Relaxed structures: P63/mmc Ta4AlC3(0001) on Fm-3m TaN(100)

8 cells of Ta4AlC3(0001) on 7 of TaN(100), with [11-20] along [011]; the film is strained by +0.5% and −0.5% in the plane and +0.1% along its normal. The learned potential PET-MAD placed the film on the substrate, for up to three pairs of terminations. DFT then relaxed up to 6 Å on each side of the interface, with the rest of the substrate held and the rest of the film rigid, and the same atoms of each slab alone.

The interface (8 Al, 24 C, 42 N and 74 Ta atoms), relaxed in r2SCAN+rVV10:
148
Lattice="3.1032 0 0 0 21.7221 0 0 0 38.4" pbc="T T F"
N 2.826 3.003 7.255
N 2.826 6.106 7.255
N 2.826 9.209 7.255
N 2.826 12.312 7.255
N 2.826 15.415 7.255
N 2.826 18.518 7.255
N 2.826 21.622 7.255
Ta 1.272 1.448 7.616
Ta 1.272 4.551 7.616
Ta 1.272 7.654 7.616
Ta 1.272 10.757 7.616
Ta 1.272 13.86 7.616
Ta 1.272 16.963 7.616
Ta 1.272 20.067 7.616
Ta 2.865 3.025 9.541
Ta 2.865 6.128 9.541
Ta 2.865 9.231 9.541
Ta 2.865 12.334 9.541
Ta 2.865 15.437 9.541
Ta 2.865 18.54 9.541
Ta 2.865 21.644 9.541
N 1.314 1.476 9.793
N 1.314 4.58 9.793
N 1.314 7.683 9.793
N 1.314 10.786 9.793
N 1.314 13.889 9.793
N 1.314 16.992 9.793
N 1.314 20.095 9.793
N 2.802 3.011 11.796
N 2.802 6.114 11.796
N 2.802 9.217 11.796
N 2.802 12.32 11.796
N 2.802 15.423 11.796
N 2.802 18.526 11.796
N 2.802 21.629 11.796
Ta 1.259 1.462 12.008
Ta 1.259 4.565 12.008
Ta 1.259 7.668 12.008
Ta 1.259 10.771 12.008
Ta 1.259 13.874 12.008
Ta 1.259 16.978 12.008
Ta 1.259 20.081 12.008
Ta 2.913 6.091 13.992
Ta 2.959 9.357 14.012
Ta 2.989 12.512 13.999
Ta 3.012 15.426 14.029
Ta 2.994 18.543 14.031
Ta 2.951 21.449 13.99
N 1.368 1.355 14.077
Ta 2.905 3.007 14.116
N 1.454 16.982 14.101
N 1.38 7.73 14.193
N 1.416 10.931 14.15
N 1.363 4.579 14.315
N 1.446 13.956 14.394
N 1.42 20.017 14.385
Ta 1.371 1.562 16.196
N 2.927 6.131 16.166
N 2.935 9.267 16.227
Ta 1.349 17.023 16.224
N 2.938 21.665 16.187
Ta 1.365 10.789 16.282
N 2.953 12.37 16.272
N 2.943 15.459 16.336
N 2.932 18.578 16.318
N 2.927 3.166 16.449
Ta 1.375 7.581 16.393
Ta 1.404 13.883 16.633
Ta 1.382 20.15 16.624
Ta 1.372 4.723 16.772
N 1.39 1.272 18.264
N 1.396 8.146 18.269
N 1.404 10.916 18.326
N 1.406 17.04 18.272
Ta 2.939 2.691 18.68
Ta 2.952 12.588 18.693
Ta 2.955 15.596 18.708
Ta 2.952 18.514 18.716
Ta 2.941 21.499 18.686
N 1.389 4.198 18.929
N 1.4 14.099 18.916
N 1.396 19.989 18.914
Ta 2.948 9.471 18.984
Ta 1.397 6.282 19.171
Ta 1.396 3.765 21.14
Ta 1.401 14.346 21.118
Ta 1.399 19.928 21.114
Ta 2.95 1.001 21.314
Ta 2.952 17.164 21.299
Ta 2.95 6.417 21.45
Ta 1.399 9.044 21.446
Ta 2.952 11.68 21.393
C 1.399 0.018 22.416
C 1.4 16.24 22.419
C 2.949 2.807 22.462
C 2.952 13.571 22.483
C 2.951 19.043 22.451
C 1.398 5.441 22.599
C 2.951 8.168 22.649
C 1.4 10.848 22.571
Ta 1.399 1.83 23.741
Ta 2.951 15.382 23.723
Ta 1.399 18.118 23.723
Ta 2.951 20.845 23.709
Ta 2.95 4.492 23.779
Ta 1.4 12.67 23.773
Ta 1.399 7.244 23.865
Ta 2.951 9.98 23.857
C 2.951 0.912 25.096
C 1.399 3.623 25.12
C 2.951 11.794 25.139
C 1.4 14.497 25.102
C 2.951 17.199 25.091
C 1.399 19.924 25.081
C 2.951 6.327 25.156
C 1.399 9.06 25.163
Ta 1.4 0.005 26.436
Ta 2.951 2.72 26.436
Ta 1.4 5.436 26.436
Ta 2.951 8.151 26.436
Ta 1.4 10.866 26.436
Ta 2.951 13.581 26.436
Ta 1.4 16.297 26.436
Ta 2.951 19.012 26.436
C 1.398 1.814 27.721
C 2.95 4.53 27.721
C 1.398 7.245 27.721
C 2.95 9.96 27.721
C 1.398 12.675 27.721
C 2.95 15.391 27.721
C 1.398 18.106 27.721
C 2.95 20.821 27.721
Ta 2.95 0.907 28.914
Ta 1.398 3.622 28.914
Ta 2.95 6.337 28.914
Ta 1.398 9.053 28.914
Ta 2.95 11.768 28.914
Ta 1.398 14.483 28.914
Ta 2.95 17.198 28.914
Ta 1.398 19.914 28.914
Al 1.4 0 31.105
Al 2.952 2.715 31.105
Al 1.4 5.43 31.105
Al 2.952 8.146 31.105
Al 1.4 10.861 31.105
Al 2.952 13.576 31.105
Al 1.4 16.291 31.105
Al 2.952 19.007 31.105

The strained slab of P63/mmc Ta4AlC3(0001) alone (8 Al, 24 C and 32 Ta atoms), relaxed in r2SCAN+rVV10:
64
Lattice="3.1032 0 0 0 21.7221 0 0 0 23.04" pbc="T T F"
Ta 2.892 0.873 6.639
Ta 1.34 3.589 6.639
Ta 2.892 6.304 6.639
Ta 1.34 9.019 6.639
Ta 2.892 11.735 6.639
Ta 1.34 14.45 6.639
Ta 2.892 17.165 6.639
Ta 1.34 19.88 6.639
C 2.892 2.683 7.793
C 1.34 5.398 7.793
C 2.892 8.114 7.793
C 1.34 10.829 7.793
C 2.892 13.544 7.793
C 1.34 16.259 7.793
C 2.892 18.975 7.793
C 1.34 21.69 7.793
Ta 1.34 1.777 9.092
Ta 2.892 4.492 9.092
Ta 1.34 7.208 9.092
Ta 2.892 9.923 9.092
Ta 1.34 12.638 9.092
Ta 2.892 15.354 9.092
Ta 1.34 18.069 9.092
Ta 2.892 20.784 9.092
C 2.892 0.869 10.436
C 1.34 3.584 10.436
C 2.892 6.3 10.436
C 1.34 9.015 10.436
C 2.892 11.73 10.436
C 1.34 14.445 10.436
C 2.892 17.161 10.436
C 1.34 19.876 10.436
Ta 2.892 2.676 11.751
Ta 1.341 5.391 11.751
Ta 2.892 8.106 11.751
Ta 1.341 10.821 11.751
Ta 2.892 13.537 11.751
Ta 1.341 16.252 11.751
Ta 2.892 18.967 11.751
Ta 1.341 21.682 11.751
C 1.339 1.769 13.036
C 2.891 4.485 13.036
C 1.339 7.2 13.036
C 2.891 9.915 13.036
C 1.339 12.63 13.036
C 2.891 15.346 13.036
C 1.339 18.061 13.036
C 2.891 20.776 13.036
Ta 2.891 0.862 14.228
Ta 1.339 3.577 14.228
Ta 2.891 6.293 14.228
Ta 1.339 9.008 14.228
Ta 2.891 11.723 14.228
Ta 1.339 14.438 14.228
Ta 2.891 17.154 14.228
Ta 1.339 19.869 14.228
Al 2.893 2.67 16.42
Al 1.342 5.385 16.42
Al 2.893 8.101 16.42
Al 1.342 10.816 16.42
Al 2.893 13.531 16.42
Al 1.342 16.246 16.42
Al 2.893 18.962 16.42
Al 1.342 21.677 16.42
